Relaxed structures: MoV on amorphous ZrO2

The learned potential PET-MAD made the oxide and the electrode by melting and quenching. DFT then relaxed the atoms toward forces of 0.1 eV/Å.

A periodic stack of oxide and electrode (Mo42O84V41Zr42), relaxed in r2SCAN:
209
Lattice="10.5 0 0 0 10.5 0 0 0 25.8644" pbc="T T T"
Zr 0.722 6.252 0.429
Zr 9.086 9.605 0.745
O 2.964 0.588 0.814
O 7.672 7.816 0.807
Zr 6.443 1.248 1.047
Zr 9.56 2.652 1.002
O 4.926 2.819 1.119
O 10.453 0.733 1.169
O 0.178 4.455 1.201
O 10.385 8.009 1.296
O 4.708 8.522 1.345
O 7.648 3.063 1.544
Zr 6.343 4.694 1.806
O 4.59 5.909 1.769
O 7.408 10.086 1.83
O 2.265 2.732 1.872
O 1.798 6.258 2.249
O 2.213 9.004 2.256
Zr 1.584 0.441 2.403
Zr 6.656 8.225 2.433
Zr 3.51 7.486 2.773
O 7.211 6.178 2.854
O 5.512 1.058 2.991
O 10.167 2.767 3.046
Zr 3.997 2.609 3.128
Zr 1.008 4.366 3.18
Zr 0.529 7.892 3.316
O 5.54 3.958 3.481
O 8.408 8.332 3.646
O 10.217 5.957 3.675
O 0.197 9.904 3.655
O 5.177 7.863 3.911
O 2.648 1.129 3.988
O 8.197 0.953 4.122
O 2.838 4.149 4.051
O 2.195 7.618 4.452
Zr 8.46 6.444 4.587
O 7.963 4.427 4.787
Zr 6.271 0.826 4.922
Zr 9.166 2.72 4.888
O 4.648 2.332 5.221
Zr 9.2 9.897 5.186
O 0.466 3.832 5.336
Zr 6.038 4.002 5.541
O 10.069 7.897 5.576
O 7.202 9.621 5.726
O 4.723 10.127 5.759
Zr 3.066 0.753 6.018
O 9.907 1.165 6.018
O 7.186 2.306 6.026
Zr 5.468 8.177 6.021
O 7.139 6.861 6.091
Zr 2.706 4.186 6.157
O 4.543 5.159 6.158
O 1.765 9.913 6.545
Zr 1.568 7.835 6.566
O 3.6 7.729 6.719
O 1.576 5.698 6.761
O 2.508 2.382 7.14
V 10.425 4.368 7.243
V 9.147 1.734 7.65
Mo 9.157 7.268 7.605
Mo 7.658 9.744 7.922
V 7.947 4.535 7.955
Mo 6.466 2.157 8.117
Mo 5.065 4.897 8.282
Mo 6.595 7.236 8.275
Mo 5.079 10.152 8.39
V 3.86 2.554 8.611
V 3.823 7.712 8.569
Mo 2.349 5.398 8.874
Mo 2.445 10.298 8.902
Mo 1.082 2.907 9.013
V 1.101 8.087 9.337
Mo 10.219 0.39 9.368
Mo 10.223 5.72 9.43
V 8.952 3.257 9.7
V 8.884 8.439 9.717
Mo 7.527 0.757 9.988
V 7.585 5.972 10.047
Mo 6.233 3.544 10.254
V 6.195 8.799 10.306
V 4.88 1.086 10.514
Mo 4.907 6.307 10.553
V 3.568 3.866 10.781
V 3.549 9.157 10.83
Mo 2.264 1.462 11.005
Mo 2.25 6.675 11.107
V 0.916 4.232 11.294
Mo 0.889 9.496 11.358
Mo 10.075 1.85 11.549
Mo 10.001 7.022 11.655
V 8.693 4.592 11.938
Mo 8.678 9.863 11.89
V 7.344 2.21 12.151
V 7.337 7.394 12.19
V 5.996 10.245 12.412
V 6.012 4.941 12.452
V 4.695 2.527 12.673
Mo 4.694 7.734 12.703
Mo 3.377 0.088 12.967
V 3.356 5.27 12.952
V 2.05 2.853 13.221
V 2.015 8.095 13.268
V 0.723 0.414 13.484
Mo 0.672 5.608 13.494
Mo 9.842 3.222 13.733
Mo 9.83 8.452 13.787
Mo 8.537 0.817 13.996
V 8.428 6.009 14.018
V 7.125 3.611 14.303
Mo 7.151 8.791 14.27
V 5.819 1.201 14.528
V 5.784 6.343 14.655
V 4.482 3.892 14.828
Mo 4.503 9.202 14.893
V 3.204 1.49 15.149
Mo 3.145 6.666 15.19
Mo 1.834 4.207 15.411
Mo 1.855 9.538 15.431
V 0.535 1.849 15.635
Mo 0.441 7.044 15.723
V 9.58 4.584 15.875
V 9.717 9.899 15.912
V 8.33 2.19 16.132
Mo 8.245 7.403 16.283
Mo 7.01 10.257 16.372
Mo 6.871 4.989 16.517
Mo 5.599 2.648 16.64
V 5.535 7.851 16.701
V 4.486 0.074 17.228
V 4.328 5.412 17.206
V 2.932 8.085 17.184
Mo 2.965 2.762 17.317
Mo 1.69 0.389 17.553
Mo 1.444 5.578 17.635
Mo 0.008 3.33 17.708
V 0.33 8.338 17.895
Mo 9.473 0.706 17.974
V 9.301 5.885 17.951
V 8.133 9.032 18.188
Mo 7.051 1.328 18.354
O 6.506 3.414 18.933
O 5.334 0.246 19.146
O 4.574 5.438 19.169
Zr 6.484 6.584 19.21
O 0.529 1.211 19.327
O 3.208 2.276 19.418
O 1.817 5.352 19.669
O 7.143 8.476 19.714
O 10.12 3.758 19.847
O 8.492 5.787 19.762
O 0.523 7.857 19.809
Zr 3.148 6.995 20.001
Zr 4.757 3.533 20.051
Zr 0.718 9.871 20.311
Zr 3.768 0.335 20.366
O 7.724 1.651 20.371
Zr 1.478 3.035 20.387
Zr 8.084 3.606 20.375
O 2.829 9.043 20.466
Zr 0.119 5.997 20.622
Zr 7.017 10.278 20.738
O 5.047 7.138 20.855
O 9.126 9.851 20.937
O 4.967 1.802 21.421
O 3.181 3.896 21.43
O 6.259 4.285 21.406
O 1.916 1.034 21.467
O 2.211 6.63 21.883
O 5.182 9.857 21.862
O 0.7 4.35 22.125
O 8.712 3.385 22.379
O 0.833 9.215 22.378
O 9.944 6.982 22.519
Zr 5.246 7.949 22.651
Zr 9.221 9.047 22.744
O 7.325 0.435 22.819
O 7.312 8.156 22.802
Zr 5.314 1.151 23.338
Zr 2.566 4.391 23.282
Zr 6.007 4.369 23.443
O 9.975 0.539 23.46
Zr 1.504 0.593 23.477
O 7.666 5.546 23.475
O 4.386 5.685 23.47
Zr 1.713 7.717 23.485
O 3.545 8.558 23.536
Zr 9.677 4.962 23.579
Zr 8.521 1.864 23.761
O 4.29 3.07 23.875
O 3.481 0.63 24.123
O 1.708 2.567 24.23
O 6.628 2.56 24.171
O 1.137 5.771 24.25
O 5.592 7.638 24.744
Zr 7.621 7.174 24.78
O 8.941 8.874 24.769
O 1.556 9.544 24.814
O 9.522 3.337 24.903
O 9.389 6.147 25.297
O 5.485 0.28 25.456
O 3.025 4.577 25.539
O 6.197 5.179 25.619
Zr 4.319 6.183 25.632
O 2.607 7.373 25.65
Zr 3.578 9.471 25.599
Zr 3.215 2.51 25.738
O 8.302 1.083 25.803

A periodic stack of oxide and electrode (Mo42O84V41Zr42), relaxed in r2SCAN:
209
Lattice="10.5 0 0 0 10.5 0 0 0 25.8115" pbc="T T T"
Zr 7.34 5.827 0.061
O 3.011 9.115 0.192
Zr 2.25 3.401 0.321
Zr 7.217 1.204 0.418
O 5.931 9.978 0.502
O 3.062 1.548 0.869
Zr 9.54 3.507 0.919
O 7.735 7.904 1.119
O 0.836 4.814 1.175
Zr 9.404 9.216 1.23
O 3.402 6.911 1.433
O 0.497 2.353 1.591
O 8.814 5.415 1.725
O 0.457 7.393 1.73
O 0.68 10.062 1.926
O 8.416 0.399 2.026
O 7.892 2.968 1.961
O 6.236 5.677 2.015
O 5.818 1.597 2.05
O 3.574 3.806 2.106
Zr 2.265 8.7 2.054
Zr 3.915 1.822 2.771
Zr 4.182 5.594 2.808
O 3.512 10.218 2.756
Zr 0.314 5.759 2.995
Zr 7.073 7.729 3.02
Zr 0.4 1.125 3.231
Zr 7.465 4.462 3.329
O 8.873 8.649 3.347
Zr 7.187 0.974 3.649
O 6.387 9.559 3.613
O 5.162 7.299 3.825
O 2.024 2.225 3.961
O 9.573 4.568 4.044
O 2.131 5.324 3.958
O 2.768 8.056 3.981
O 5.381 4.595 4.262
O 9.213 1.045 4.375
O 4.98 1.175 4.434
O 7.552 6.257 4.538
Zr 4.463 9.352 4.452
O 0.931 10.186 4.544
O 0.044 7.094 4.614
O 7.333 2.896 4.653
Zr 9.756 9.119 5.168
Zr 1.883 3.634 5.563
Zr 1.971 7.022 5.624
Zr 5.657 6.273 5.77
O 7.091 0.794 5.923
Zr 5.635 2.596 5.901
Zr 9.251 5.888 5.95
O 3.367 9.933 6.037
O 5.448 8.374 6.126
O 3.641 3.066 6.218
O 0.87 5.315 6.299
O 3.671 6 6.308
Zr 8.83 1.955 6.426
O 8.658 7.92 6.434
O 0.707 2.252 6.489
O 0.951 8.63 6.455
Zr 1.534 0.196 6.611
O 9.761 0.042 6.737
O 8.944 4.015 6.712
O 6.037 4.475 6.945
V 4.156 4.39 7.741
Mo 6.805 8.425 7.778
Mo 4.377 9.468 7.788
Mo 6.374 0.807 7.916
V 1.144 5.756 8.249
V 0.816 8.211 8.318
V 3.532 6.533 8.389
V 9.453 4.274 8.536
Mo 6.526 5.935 8.51
Mo 9.062 7.22 8.531
Mo 3.902 1.996 8.62
V 0.773 2.386 8.57
V 6.591 3.279 8.616
V 9.637 10.401 8.655
V 1.724 0.102 9.268
Mo 8.512 2.1 9.67
V 2.028 4.235 9.656
V 7.208 9.944 9.683
V 5.283 7.731 9.867
Mo 2.535 8.235 9.968
Mo 4.791 4.362 10.15
Mo 4.319 10.4 10.188
V 7.976 5.146 10.314
Mo 0.094 6.295 10.606
V 7.93 7.757 10.59
Mo 5.824 1.755 10.835
V 2.695 2.191 10.809
Mo 10.251 8.951 10.763
V 0.032 1.07 10.97
Mo 10.274 3.539 11.06
V 3.131 6.114 11.116
Mo 5.993 6.166 11.824
Mo 1.975 10.192 11.814
V 7.299 3.375 11.87
V 8.258 0.247 12.046
Mo 6.195 9.449 12.114
V 4.297 3.638 12.392
Mo 3.955 8.51 12.481
Mo 1.214 4.868 12.639
V 1.505 7.804 12.7
V 4.09 0.897 12.781
Mo 8.916 5.237 12.947
Mo 8.998 7.795 13.024
V 1.668 2.019 13.094
V 9.451 2.486 13.123
Mo 6.526 1.565 13.49
Mo 10.3 10.114 13.495
Mo 3.63 5.861 13.571
V 6.246 4.707 13.795
V 5.942 7.467 13.977
V 7.52 9.402 14.457
V 2.143 9.997 14.516
Mo 0.468 6.795 14.551
V 4.837 10.043 14.578
Mo 4.755 2.941 14.865
Mo 2.161 3.971 14.866
Mo 7.872 3.297 15.027
V 8.76 0.719 15.067
V 0.306 1.949 15.153
V 3.398 7.907 15.191
V 10.098 4.516 15.339
Mo 7.928 6.296 15.28
Mo 4.892 5.872 15.833
Mo 2.821 1.635 15.932
V 9.292 8.471 15.98
V 6.297 0.923 16.301
Mo 6.003 8.512 16.291
V 2.223 5.918 16.425
V 6.283 4.018 16.736
Mo 0.517 0.05 16.866
Mo 1.415 8.128 16.874
Mo 8.868 2.204 17.125
Mo 3.595 10.026 17.11
V 10.104 6.221 17.291
V 8.116 9.973 17.365
Mo 0.834 3.497 17.505
Mo 3.499 4.11 17.489
V 4.72 1.899 17.838
Mo 8.257 4.667 17.794
V 4.401 7.378 17.824
Mo 7.278 7.045 17.879
Mo 2.092 1.617 18.629
O 0.363 5.117 18.778
Mo 10.194 1.083 18.922
O 3.814 8.895 18.878
O 7.765 8.867 19.015
Zr 9.79 8.345 19.307
O 3.598 4.911 19.399
O 5.702 7.303 19.42
Zr 5.848 9.627 19.361
Zr 2.012 6.326 19.469
O 5.315 2.237 19.555
O 8.116 4.045 19.831
O 1.29 8.246 19.964
Zr 2.561 9.834 20.266
O 9.675 10.285 20.329
Zr 10.051 4.319 20.534
O 9.35 6.681 20.497
Zr 3.811 3.233 20.584
Zr 6.924 2.651 20.724
O 6.885 0.47 20.846
O 2.635 1.54 20.763
O 4.516 9.828 21.082
O 1.221 5.351 21.155
O 3.294 6.837 21.17
O 5.673 4.428 21.269
Zr 5.284 6.393 21.252
O 0.296 2.863 21.818
Zr 8.729 0.15 22.079
O 1.707 10.096 22.135
O 5.28 2.241 22.167
O 6.817 7.185 22.177
O 8.159 2.18 22.333
O 9.076 4.738 22.394
Zr 8.758 6.764 22.444
O 3.058 3.769 22.46
O 9.503 8.723 22.452
Zr 5.359 0.241 22.633
Zr 1.716 1.616 22.711
Zr 2.336 5.862 22.764
O 7.151 9.925 23.175
O 10.327 0.768 23.306
O 4.408 5.877 23.352
O 0.324 6.703 23.403
O 2.54 7.881 23.534
Zr 0.747 8.864 23.457
Zr 9.576 3.112 23.561
O 3.417 0.917 23.719
Zr 5.049 3.783 23.652
O 4.901 9.199 24.115
O 1.049 2.927 24.494
O 8.262 7.105 24.565
O 5.779 1.531 24.749
O 6.666 4.442 24.659
Zr 6.856 8.767 24.886
O 2.177 5.814 25.014
O 9.489 4.792 25.073
Zr 3.782 7.359 25.089
O 3.894 3.698 25.171
O 8.719 2.313 25.296
O 0.14 8.518 25.363
Zr 4.192 0.283 25.506
Zr 0.29 6.381 25.494
O 5.733 7.06 25.47
O 8.379 10.066 25.48

A periodic stack of oxide and electrode (Mo42O84V41Zr42), relaxed in r2SCAN:
209
Lattice="10.5 0 0 0 10.5 0 0 0 25.8055" pbc="T T T"
O 5.475 5.686 0.025
O 2.777 2.449 0.07
Zr 3.903 4.332 0.099
Zr 7.451 2.289 0.208
Zr 7.396 9.641 0.207
O 9.31 3.389 0.365
O 1.16 8.318 0.379
O 0.763 0.885 0.583
O 2.273 5.509 0.581
O 6.066 0.702 1.03
O 8.543 0.75 1.12
O 3.259 10.301 1.23
O 7.681 6.282 1.253
O 8.785 8.796 1.603
O 3.811 7.701 1.736
O 1.048 3.26 1.788
Zr 5.561 6.84 1.805
O 6.209 8.783 1.765
O 10.476 5.704 1.974
Zr 2.178 1.512 2.143
O 7.266 3.242 2.056
O 4.139 4.392 2.188
Zr 2.121 8.615 2.269
O 4.218 1.71 2.502
Zr 9.429 3.721 2.477
Zr 9.065 6.998 2.63
Zr 1.927 4.984 2.716
Zr 9.57 10.386 2.702
Zr 5.151 10.2 2.851
O 1.122 10.464 2.911
Zr 5.609 3.03 3.163
O 9.641 1.912 3.426
O 2.111 6.856 3.404
O 0.049 8.386 3.395
O 8.464 5.097 3.549
O 5.988 6.47 3.674
O 3.38 9.664 3.78
O 6.3 1.113 3.868
O 2.127 1.986 4.181
O 0.28 4.183 4.182
O 8.702 10.038 4.523
O 2.851 4.688 4.622
O 5.898 9.165 4.569
O 8.629 7.301 4.714
O 5.482 3.567 5.067
Zr 2.374 0.134 5.292
Zr 0.121 2.375 5.278
Zr 9.313 5.338 5.424
Zr 2.528 6.601 5.43
Zr 6.378 7.325 5.439
Zr 10.095 8.621 5.52
Zr 7.014 0.052 5.561
O 0.324 0.269 5.79
O 0.461 6.47 5.82
O 1.752 8.609 5.764
Zr 3.509 3.227 5.86
O 8.74 3.331 5.876
O 4.47 6.803 6.047
O 4.116 0.993 6.123
O 7.385 5.703 6.344
O 1.847 2.227 6.503
O 7.524 8.771 6.654
O 6.817 1.703 6.772
Zr 6.794 3.782 6.909
O 4.751 3.422 7.658
Mo 3.905 10.037 7.714
Mo 9.576 3.45 7.837
Mo 1.069 5.64 7.82
V 1.988 8.571 7.771
V 5.225 1.41 7.909
V 4.065 7.061 7.891
Mo 0.213 0.134 7.991
V 1.29 3.066 8.048
Mo 8.52 6.268 8.28
V 8.712 9.187 8.256
Mo 6.252 8.902 8.41
V 3.466 4.632 8.624
Mo 7.735 1.266 8.784
V 10.422 7.861 9.155
Mo 2.41 0.695 9.465
Mo 5.894 6.425 9.478
Mo 5.626 3.358 9.716
Mo 8.055 4.304 9.779
Mo 10.205 2.009 9.982
Mo 3.762 8.501 10.026
V 5.205 0.339 10.059
V 10.378 5.186 10.075
Mo 1.962 6.68 10.074
Mo 1.994 3.745 10.471
V 7.269 9.832 10.519
V 8.24 7.204 10.649
V 1.37 9.296 10.666
Mo 9.574 9.962 10.658
V 4.114 5.472 10.992
Mo 3.942 2.105 11.219
Mo 7.528 2.13 11.174
Mo 5.744 7.984 11.6
V 6.635 5.104 11.724
V 1.387 1.307 11.78
Mo 10.302 7.42 12.089
Mo 3.462 10.18 12.261
V 8.925 5.022 12.393
Mo 0.061 3.269 12.471
Mo 2.929 7.752 12.54
V 6.125 0.495 12.551
Mo 1.52 5.449 12.614
V 9.315 1.016 12.841
Mo 5.413 3.205 12.943
V 8.051 9.424 13.061
Mo 0.534 9.741 13.299
V 2.981 3.656 13.415
Mo 4.782 5.909 13.404
Mo 7.544 7.106 13.532
V 7.719 2.873 13.604
V 5.346 9.096 13.91
Mo 4.099 1.213 14.486
Mo 1.401 1.336 14.46
V 9.717 5.79 14.617
Mo 1.239 7.385 14.626
V 9.627 3.084 14.911
V 7.37 4.93 14.903
V 9.53 8.36 14.882
V 2.952 9.297 14.867
V 6.634 0.948 14.98
V 1.087 4.421 15.241
V 9.14 0.489 15.39
V 5.247 3.874 15.402
Mo 3.111 5.819 15.415
V 7.253 8.976 15.645
Mo 5.484 6.902 15.721
Mo 3.013 2.936 16.192
V 0.722 9.795 16.282
Mo 7.788 2.702 16.519
V 8.156 6.776 16.519
V 5.056 9.71 16.458
V 0.434 6.797 16.834
Mo 0.48 2.249 16.899
Mo 2.955 8.148 16.977
V 2.775 0.311 17.14
Mo 5.203 1.923 17.2
V 9.44 4.707 17.405
V 4.444 5.103 17.499
Mo 9.208 8.879 17.592
Mo 7.282 0.069 17.735
Mo 1.807 4.607 17.716
V 6.712 4.887 17.693
V 9.457 1.083 18.049
Mo 5.919 7.364 18.132
O 1.65 6.758 18.346
O 2.704 0.306 19.058
O 3.432 4.676 19.114
O 5.026 1.83 19.254
Zr 4.695 10.187 19.375
O 6.974 4.26 19.463
O 9.434 4.879 19.56
Zr 3.297 6.749 19.639
O 9.891 8.588 19.555
Zr 0.957 10.023 19.633
O 6.745 10.261 19.749
O 10.27 1.266 19.813
Zr 0.082 6.611 19.824
Zr 5.054 3.659 19.99
O 4.79 8.156 20.081
Zr 0.137 3.257 20.294
O 6.967 6.906 20.304
Zr 7.986 8.826 20.388
O 1.815 8.012 20.62
O 1.273 5.177 20.779
Zr 7.96 5.078 21.119
O 4.174 0.098 21.439
O 3.931 5.906 21.427
O 9.282 6.927 21.478
O 9.011 3.22 21.63
O 1.485 10.364 21.572
O 3.895 3.047 21.7
O 1.416 2.789 21.819
O 6.109 4.425 21.764
Zr 5.594 7.02 21.925
O 8.961 10.066 21.874
O 6.623 1.566 22.207
Zr 2.75 1.269 22.29
O 6.895 8.746 22.261
Zr 2.482 4.63 22.462
Zr 2.297 8.562 22.559
Zr 8.66 1.335 22.708
O 4.34 8.355 22.819
Zr 5.608 10.239 22.912
O 7.299 6.241 22.967
Zr 5.609 3.115 23.299
O 2.23 6.563 23.393
Zr 8.806 7.951 23.382
O 0.493 8.3 23.562
O 4.362 1.411 23.656
O 4.049 4.395 23.856
O 2.344 10.284 23.914
O 10.345 1.489 23.998
O 1.199 4.328 24.192
O 7.461 0.929 24.432
O 7.309 3.796 24.37
O 9.518 6.343 24.62
O 9.124 9.527 24.695
O 5.402 9.821 24.833
O 7.313 7.842 24.88
Zr 1.014 6.481 24.994
Zr 0.551 9.989 24.956
Zr 7.471 5.782 25.114
Zr 0.608 2.785 25.42
O 5.373 2.779 25.576
Zr 4.352 0.873 25.696

A periodic stack of oxide and electrode (Mo42O84V41Zr42), relaxed in r2SCAN:
209
Lattice="10.5 0 0 0 10.5 0 0 0 25.5159" pbc="T T T"
O 8.447 2.861 0.099
Zr 7.047 8.49 0.053
O 7.915 10.338 0.085
Zr 6.668 1.595 0.297
Zr 4.081 5.703 0.263
O 2.061 5.88 0.428
O 10.315 1.218 0.96
O 0.36 3.714 1.07
O 8.233 7.101 1.091
O 3.867 7.652 1.069
O 10.16 9.104 1.39
O 2.49 10.136 1.497
O 3.386 4.032 1.574
O 5.183 1.337 1.822
O 0.204 6.501 1.892
O 6.157 8.941 1.908
O 7.892 4.402 1.975
O 5.429 5.894 1.963
O 7.657 1.47 2.166
Zr 9.244 2.789 2.19
Zr 1.481 4.919 2.22
Zr 0.821 0.126 2.427
Zr 3.919 2.509 2.843
Zr 9.355 7.747 2.816
Zr 4.716 7.647 2.903
Zr 6.47 0.137 3.266
O 2.152 1.635 3.307
Zr 6.638 5.045 3.407
O 10.375 4.042 3.537
O 2.887 6.953 3.622
O 10.096 1.435 3.673
O 7.957 6.536 3.92
O 8.069 9.189 3.869
O 0.247 9.289 3.926
O 5.147 3.724 3.969
O 2.469 4.147 4.045
O 5.356 9.065 4.298
O 5.04 1.151 4.517
O 5.46 6.463 4.592
O 10.345 6.793 4.587
O 7.63 1.049 4.791
Zr 1.012 2.728 4.778
O 7.716 3.949 4.816
Zr 1.529 7.875 4.95
Zr 9.354 0.07 5.262
Zr 3.817 5.154 5.254
Zr 7.024 7.942 5.313
Zr 9.168 5.318 5.481
O 2.563 9.558 5.45
Zr 6.342 2.523 5.715
Zr 4.34 10.223 6.041
O 0.586 1.176 6.152
O 0.128 4.072 6.15
O 2.554 6.546 6.2
O 8.55 8.953 6.395
O 5.298 4.336 6.459
O 7.707 6.366 6.597
O 5.914 8.901 6.718
O 6.523 0.95 7.072
Mo 1.756 4.762 7.368
Mo 1.419 9.896 7.393
Mo 2.588 1.843 7.664
Mo 6.94 4.659 7.814
V 2.513 7.582 7.845
Mo 9.944 8.457 7.921
V 7.449 9.843 7.905
V 10.196 1.406 7.962
Mo 4.137 3.888 8.179
Mo 9.743 3.902 8.17
V 5.066 1.246 8.267
Mo 5.248 8.076 8.449
V 7.819 1.777 8.46
V 8.406 6.524 8.614
V 3.348 10.008 9.009
V 0.552 6.293 9.052
Mo 1.475 3.675 9.564
Mo 3.186 6.077 9.578
Mo 5.815 5.792 9.718
Mo 9.482 10.282 9.689
V 1.309 0.863 9.941
Mo 5.764 2.848 10.009
V 7.17 8.35 10.044
V 5.801 0.03 10.214
Mo 7.923 4.074 10.172
Mo 1.506 8.684 10.233
Mo 3.48 1.807 10.458
V 4.194 8.362 10.547
V 9.659 2.178 10.57
V 9.943 7.592 10.79
V 10.043 4.997 10.939
V 3.649 4.277 11.081
V 7.422 1.568 11.617
Mo 7.811 6.325 11.733
Mo 1.614 5.87 11.827
Mo 8.723 9.352 12.049
Mo 1.268 2.771 12.055
Mo 5.222 6.663 12.06
Mo 3.28 10.266 12.188
Mo 6.107 4.143 12.331
V 5.698 9.566 12.327
V 0.82 0.209 12.414
V 5.192 1.821 12.613
V 8.857 3.751 12.605
V 3.213 7.713 12.832
V 0.895 8.327 13.063
V 9.421 1.422 13.306
V 3.348 4.801 13.58
V 9.749 6.698 13.592
V 7.297 8.057 13.622
Mo 2.925 1.986 13.854
Mo 0.455 4.185 13.902
Mo 7.134 0.126 14.081
V 7.217 2.509 14.209
V 7.918 5.25 14.275
Mo 5.458 6.194 14.543
Mo 9.735 9.564 14.603
Mo 4.788 8.694 14.726
Mo 2.083 6.557 14.804
V 0.676 1.499 14.91
Mo 2.319 9.756 14.937
V 4.809 0.81 14.972
V 5.117 3.643 14.999
V 9.059 3.137 15.62
Mo 7.922 7.306 15.75
Mo 2.259 3.66 15.878
V 8.862 0.845 16.1
Mo 10.081 5.258 16.097
Mo 0.315 7.714 16.114
Mo 4.021 5.817 16.494
V 6.787 9.636 16.455
Mo 7.025 4.65 16.61
Mo 6.702 1.989 16.835
V 0.512 10.172 16.999
Mo 2.882 8.177 17.089
V 2.524 1.073 17.246
V 0.386 2.409 17.235
Mo 4.269 2.985 17.273
V 5.502 7.698 17.339
Mo 4.67 10.407 17.282
V 1.68 5.536 17.447
V 8.905 6.406 17.862
Mo 8.843 8.864 17.916
O 7.293 5.428 18.635
O 7.198 2.065 18.888
O 0.173 9.535 18.869
O 2.545 0.578 19.148
O 10.472 2.631 19.053
O 2.68 7.857 19.154
O 5.12 0.319 19.341
O 4.476 3.821 19.347
O 5.325 7.689 19.289
Zr 7.197 0.129 19.426
O 1.704 5.518 19.425
Zr 3.86 6.039 19.498
Zr 6.577 3.779 19.659
Zr 10.397 4.496 19.696
Zr 0.48 0.832 19.808
O 9.435 6.319 19.803
Zr 0.611 7.756 19.764
Zr 7.176 6.968 19.998
O 8.148 8.781 20.084
Zr 3.786 9.376 20.059
Zr 3.648 2.061 20.152
O 9.038 0.848 20.556
O 8.437 3.962 20.795
O 5.598 5.749 20.944
O 1.916 9.268 21.053
O 1.672 1.89 21.152
O 6.181 2.685 21.43
O 4.006 0.651 21.568
O 3.004 6.543 21.628
O 6.897 10.444 21.633
O 0.384 4.75 21.679
O 10.365 8.093 21.753
O 4.733 8.6 21.785
O 3.549 3.358 21.93
O 7.75 6.812 22.031
Zr 8.089 1.761 22.107
Zr 8.5 8.88 22.279
Zr 8.914 5.067 22.502
Zr 2.204 4.889 22.609
Zr 2.059 8.168 22.773
Zr 5.315 6.906 22.864
Zr 2.471 1.519 23.022
Zr 5.315 10.355 23.032
O 9.385 2.993 23.084
O 9.068 0.115 23.169
Zr 5.337 3.334 23.245
O 7.13 4.523 23.386
O 6.607 8.631 23.471
O 3.036 9.989 23.538
O 1.179 6.404 23.587
O 6.691 1.55 23.707
O 4.212 5.079 23.742
O 1.705 3.378 23.92
O 4.235 1.785 23.984
O 3.736 7.571 24.064
O 0.807 0.982 24.154
O 9.105 8.241 24.369
O 9.375 5.357 24.586
O 1.187 8.691 24.747
Zr 10.472 2.754 24.795
O 6.109 6.524 24.929
Zr 9.942 10.077 24.997
O 5.243 9.999 25.129
Zr 0.164 6.915 25.327
O 5.879 3.615 25.465
Zr 7.488 4.979 25.504
Zr 3.356 9.26 25.465
